Relaxed crystal structures

RbMgAs (P4/nmm), relaxed in r2SCAN:
{"group": "P4/nmm", "origin": 2, "cell": {"a": 4.607, "c": 8.109}, "sites": [["Mg", "2a", 0.75, 0.25, 0], ["As", "2c", 0.25, 0.25, 0.1792], ["Rb", "2c", 0.25, 0.25, 0.6426]]}

RbMgSb (P4/nmm), relaxed in r2SCAN:
{"group": "P4/nmm", "origin": 2, "cell": {"a": 4.892, "c": 8.562}, "sites": [["Mg", "2a", 0.75, 0.25, 0], ["Sb", "2c", 0.25, 0.25, 0.1885], ["Rb", "2c", 0.25, 0.25, 0.6475]]}

K2Mg2BiSb (P4mm), relaxed in r2SCAN:
{"group": "P4mm", "cell": {"a": 4.861, "c": 8.315}, "sites": [["Mg", "2c", 0.5, 0, 0], ["Sb", "1a", 0, 0, 0.1972], ["Bi", "1b", 0.5, 0.5, 0.7929], ["K", "1a", 0, 0, 0.6441], ["K", "1b", 0.5, 0.5, 0.3454]]}

Rb2Mg2SbAs (P4mm), relaxed in r2SCAN:
{"group": "P4mm", "cell": {"a": 4.748, "c": 8.358}, "sites": [["Mg", "2c", 0.5, 0, 0], ["As", "1a", 0, 0, 0.1704], ["Sb", "1b", 0.5, 0.5, 0.8028], ["Rb", "1a", 0, 0, 0.6296], ["Rb", "1b", 0.5, 0.5, 0.341]]}

RbMgSb (P63/mmc), relaxed in r2SCAN:
{"group": "P6_3/mmc", "cell": {"a": 4.835, "c": 11.184}, "sites": [["Rb", "2a", 0, 0, 0], ["Mg", "2d", "1/3", "2/3", 0.75], ["Sb", "2c", "1/3", "2/3", 0.25]]}

RbMgSb (Cmcm), relaxed in r2SCAN:
{"group": "Cmcm", "cell": {"a": 4.782, "b": 17.845, "c": 4.91}, "sites": [["Mg", "4c", 0, 0.2496, 0.25], ["Sb", "4c", 0, 0.8421, 0.25], ["Rb", "4c", 0, 0.581, 0.25]]}
